Relaxed surfaces of YO2H (I4/m)

Miller indices refer to the conventional cell with roughly a = 11.8 Å, c = 3.5 Å. A slab's termination, or an adsorbate's site, needn't be the most stable one. Unless it was free, the lattice is the bulk crystal's, which may come from another functional.

A (110) slab (8 H, 16 O and 8 Y atoms), relaxed in r2SCAN:
32
Lattice="3.5185 0 0 1.7592 8.287 0 0 0 30.9723" pbc="T T F"
H 3.518 5.52 6.799
O 3.518 4.922 7.547
Y 1.759 4.298 8.92
H 1.759 0.561 9.346
O 3.518 3.168 9.628
O 1.759 0.541 10.305
O 1.759 5.908 10.304
Y 3.518 1.841 11.34
Y 3.518 6.701 11.348
O 1.759 2.601 12.4
O 1.759 7.976 12.393
O 3.518 5.387 13.074
H 1.759 7.865 13.346
Y 1.759 4.283 13.777
H 3.518 2.2 14.808
O 3.518 3.143 14.986
O 1.759 5.144 15.986
H 1.759 6.087 16.164
Y 3.518 4.004 17.196
H 3.518 0.422 17.626
O 1.759 2.9 17.899
O 3.518 0.311 18.579
O 3.518 5.686 18.572
Y 1.759 1.586 19.624
Y 1.759 6.446 19.632
O 3.518 2.379 20.668
O 3.518 7.746 20.667
O 1.759 5.119 21.344
H 3.518 7.726 21.627
Y 3.518 3.99 22.053
O 1.759 3.365 23.425
H 1.759 2.767 24.173

A (121) slab (16 H, 32 O and 16 Y atoms), relaxed in r2SCAN:
64
Lattice="8.4717 0 0 1.096 9.7636 0 0 0 26.845" pbc="T T F"
H 4.89 6.733 6.956
H 8.375 0.419 7.74
O 4.451 6.905 7.792
O 5.13 0.078 8.116
O 4.915 3.558 8.102
O 8.314 1.268 8.184
Y 6.068 1.894 8.618
H 7.566 4.379 8.899
Y 4.653 8.865 8.931
Y 4.12 5.106 9.196
O 7.747 3.6 9.429
Y 1.254 2.381 9.562
O 2.621 0.793 10.035
O 2.366 4.144 10.128
O 3.464 7.267 10.309
H 2.552 7.455 10.538
H 6.8 8.768 10.609
O 5.757 1.889 10.813
O 5.476 5.269 10.899
O 5.882 8.631 10.86
Y 6.78 3.669 11.552
O 0.464 2.539 11.691
H 8.261 6.153 11.742
Y 4.025 1.003 11.763
Y 4.861 6.928 12.17
H 0.614 1.799 12.284
Y 2.05 4.331 12.314
O 8.39 5.36 12.268
O 3.33 2.691 12.955
O 3.151 6.008 13.136
O 4.168 9.049 13.115
H 3.237 9.023 13.347
H 6.331 0.741 13.498
O 5.4 0.715 13.73
O 6.416 3.756 13.709
O 6.238 7.073 13.89
Y 7.518 5.433 14.532
O 1.178 4.404 14.577
H 8.954 7.965 14.561
Y 4.707 2.836 14.675
H 1.307 3.611 15.103
Y 5.543 8.76 15.083
O 9.103 7.225 15.154
Y 2.788 6.094 15.293
O 4.092 4.494 15.946
O 3.686 1.133 15.985
O 3.811 7.875 16.033
H 2.768 0.995 16.236
H 7.015 2.309 16.307
O 6.104 2.496 16.536
O 7.201 5.62 16.717
O 6.946 8.97 16.81
Y 8.314 7.382 17.283
O 1.82 6.164 17.416
Y 5.447 4.658 17.649
Y 4.914 0.899 17.914
H 2.002 5.385 17.946
Y 3.499 7.869 18.227
O 4.653 6.205 18.743
O 1.254 8.496 18.661
O 4.437 9.685 18.729
O 5.116 2.859 19.053
H 1.192 9.344 19.105
H 4.678 3.03 19.889

A (301) slab (16 H, 32 O and 16 Y atoms), relaxed in r2SCAN with the first 20 atoms held:
64
Lattice="9.8249 0 0 2.8351 9.407 0 0 0 26.8806" pbc="T T F"
H 9.889 2.474 11.387
Y 9.214 8.937 12.004
Y 7.226 3.279 12.262
H 3.716 0.335 12.879
O 2.455 6.778 13.06
O 5.863 6.815 13.177
Y 10.27 5.439 13.256
O 4.517 0.216 13.394
H 2.387 3.162 13.436
O 5.388 3.513 13.427
H 2.338 7.65 13.444
O 7.198 1.189 13.487
O 9.162 7.299 13.454
Y 4.28 5.373 13.625
O 8.687 3.996 13.704
O 2.27 4.033 13.82
H 7.999 1.069 14.002
Y 7.324 7.532 14.618
Y 5.336 1.875 14.877
H 4.661 8.338 15.493
H 8.968 2.986 7.278
H 7.181 5.716 7.707
O 6.921 0.25 7.96
O 9.055 2.874 8.227
O 7.854 6.088 8.276
Y 9.163 7.834 8.756
O 10.636 6.271 8.88
Y 8.139 1.109 9.333
H 4.453 8.504 9.499
Y 9.23 4.668 9.634
O 4.322 7.698 10.003
H 5.57 1.694 10.234
Y 2.227 6.654 10.493
O 10.833 8.589 10.509
O 7.846 8.112 10.55
O 6.391 1.644 10.73
O 9.056 2.553 10.922
O 7.391 4.917 10.872
H 4.187 4.415 10.955
Y 6.196 6.71 10.995
O 10.686 5.086 11.219
O 4.153 5.349 11.174
O 10.397 5.462 15.706
O 3.864 5.725 15.662
Y 8.354 4.101 15.885
H 10.364 6.397 15.926
O 7.159 5.894 16.009
O 5.494 8.259 15.959
O 8.159 9.167 16.15
O 6.704 2.699 16.33
O 3.717 2.223 16.372
Y 2.498 4.158 16.388
H 8.98 9.117 16.647
O 10.228 3.114 16.878
Y 5.32 6.143 17.247
H 10.097 2.308 17.382
Y 3.576 0.295 17.548
O 3.914 4.54 18.001
Y 5.387 2.977 18.125
O 6.696 4.723 18.604
O 5.495 7.937 18.653
O 4.794 1.154 18.921
H 7.369 5.095 19.174
H 5.582 7.826 19.602

A (100) slab (8 H, 16 O and 8 Y atoms), relaxed in r2SCAN:
32
Lattice="3.5185 0 0 0 11.7196 0 0 0 28.9844" pbc="T T F"
H 0 9.398 7.489
O 0 9.483 8.443
H 1.759 4.068 9.08
O 1.759 3.129 9.269
O 1.759 0.434 9.66
Y 1.759 10.038 9.845
Y 0 1.756 9.865
O 0 9.742 11.149
O 0 1.974 11.972
H 1.759 7.766 12.703
Y 1.759 1.739 13.266
Y 0 10.02 13.299
H 1.759 4.69 13.44
O 1.759 8.369 13.449
O 1.759 11.312 13.514
O 1.759 3.975 14.082
O 0 1.885 14.903
H 0 1.17 15.544
O 0 6.268 15.47
O 0 9.21 15.535
Y 0 4.12 15.718
Y 1.759 7.559 15.685
H 0 9.814 16.281
O 1.759 3.886 17.012
O 1.759 7.837 17.835
Y 1.759 4.104 19.119
Y 0 7.541 19.139
O 0 5.426 19.324
O 0 2.731 19.715
H 0 1.792 19.904
O 1.759 8.097 20.541
H 1.759 8.182 21.495

A (211) slab (16 H, 32 O and 16 Y atoms), relaxed in r2SCAN:
64
Lattice="8.4717 0 0 -1.096 9.7636 0 0 0 27.8245" pbc="T T F"
H 5.821 6.034 7.724
H 0.338 0.415 7.783
O 0.859 1.134 8.16
O 5.137 6.044 8.396
O 6.017 2.713 8.987
O 6.004 9.237 9.104
Y 2.687 1.057 9.31
Y 4.505 7.941 9.491
Y 4.799 4.2 9.719
Y 7.478 1.434 9.799
O 3.024 2.96 10.092
O 2.934 9.375 10.128
H 2.393 6.006 10.403
H -0.193 4.206 10.491
O 3.344 6.094 10.489
O 1.211 0.906 10.985
O -0.06 3.434 11.045
H 1.267 0.153 11.578
O 5.501 4.61 11.733
O 5.096 7.946 11.705
O 6.469 1.315 11.839
H 5.987 8.302 11.756
Y 1.993 2.923 12.051
Y 4.753 0.077 12.241
Y 4.126 6.009 12.709
Y 6.816 3.239 12.801
O 3.348 1.532 13.051
O 2.429 4.741 13.147
H 1.793 7.656 13.143
O 2.711 7.906 13.269
H 7.585 6.036 13.485
O 0.431 2.714 13.828
O 7.676 5.23 13.997
H 0.522 1.908 14.34
O 5.396 0.038 14.555
H 6.313 0.288 14.682
O 5.677 3.203 14.677
O 4.759 6.412 14.774
Y 1.291 4.705 15.024
Y 3.981 1.935 15.116
Y 3.353 7.866 15.584
Y 6.113 5.021 15.774
O 1.638 6.629 15.985
O 2.606 3.334 16.091
H 1.023 9.405 16.069
O 1.914 9.761 16.12
H 6.839 7.79 16.247
O -0.305 4.51 16.779
O 6.896 7.038 16.839
O 4.763 1.85 17.335
H -0.173 3.738 17.334
H 5.714 1.937 17.422
O 5.082 4.983 17.733
O 4.077 8.333 17.697
Y 0.629 6.51 18.025
Y 3.307 3.744 18.105
Y 3.601 0.003 18.334
Y 5.42 6.887 18.514
O 1.006 8.471 18.721
O 2.089 5.231 18.838
O 2.969 1.9 19.428
O 7.247 6.809 19.665
H -0.703 7.529 20.042
H 2.285 1.91 20.101

A (231) slab (20 H, 40 O and 20 Y atoms), relaxed in r2SCAN:
80
Lattice="8.4717 0 0 1.8266 11.9462 0 0 0 27.5833" pbc="T T F"
O 5.819 4.789 7.645
H 4.412 9.205 8.097
H 0.593 1.461 8.206
O 5.867 1.395 8.429
O 0.581 2.39 8.446
H 8.421 5.656 8.458
H 7.162 10.021 8.496
Y 6.853 3.233 8.594
Y 4.852 6.278 8.665
O 4.357 8.446 8.678
O 8.544 4.988 9.136
O 6.584 10.316 9.201
Y 4.494 0.549 9.643
Y 1.955 3.722 9.624
O 3.16 5.496 9.737
O 6.18 6.909 10.221
O 3.39 2.343 10.386
O 6.436 3.706 10.728
H 9.041 7.997 10.69
Y 5.525 8.934 10.74
Y 7.53 5.545 11.182
O 4.973 11.214 11.217
O 9.126 7.331 11.378
H 4.082 11.489 11.441
H 6.562 0.86 11.509
O 5.61 0.797 11.608
O 1.183 4.436 11.633
Y 2.775 6.387 11.738
Y 4.772 3.076 11.966
O 3.856 8.235 11.999
H 1.355 3.946 12.44
O 6.91 9.394 12.432
O 4.072 4.978 12.77
H 9.736 10.473 12.978
Y 6.317 11.339 13.203
O 7.212 6.116 13.265
Y 8.231 8.039 13.512
O 3.793 1.702 13.652
O 9.834 9.854 13.705
H 2.847 1.695 13.811
H 7.086 3.263 13.772
O 6.14 3.256 13.931
O 1.925 7.051 13.878
Y 3.529 8.865 14.072
O 4.548 10.788 14.319
Y 5.443 5.565 14.381
H 2.024 6.432 14.605
O 7.688 11.926 14.813
H 8.578 1.012 15.143
O 4.85 7.51 15.151
Y 5.161 1.882 15.618
O 7.904 8.67 15.584
Y 8.985 10.517 15.845
O 0.278 0.523 15.95
O 4.323 4.161 15.975
H 3.37 4.098 16.074
H 7.678 5.415 16.142
O 2.634 9.573 16.205
O 6.787 5.69 16.367
Y 4.229 11.359 16.402
Y 6.234 7.97 16.844
O 3.497 1.252 16.856
H 2.718 8.908 16.893
O 6.543 2.615 17.197
O 5.58 9.995 17.362
O 8.599 11.409 17.846
Y 5.439 4.409 17.94
Y 7.978 1.236 17.959
O 5.175 6.588 18.383
O 3.216 11.916 18.447
O 7.403 8.458 18.905
Y 6.907 10.626 18.918
Y 3.08 1.725 18.989
O 0.881 2.569 19.137
H 4.598 6.883 19.088
H 3.339 11.249 19.125
O 4.066 3.563 19.154
H 0.868 3.497 19.377
H 7.348 7.699 19.486
O 4.114 0.169 19.938
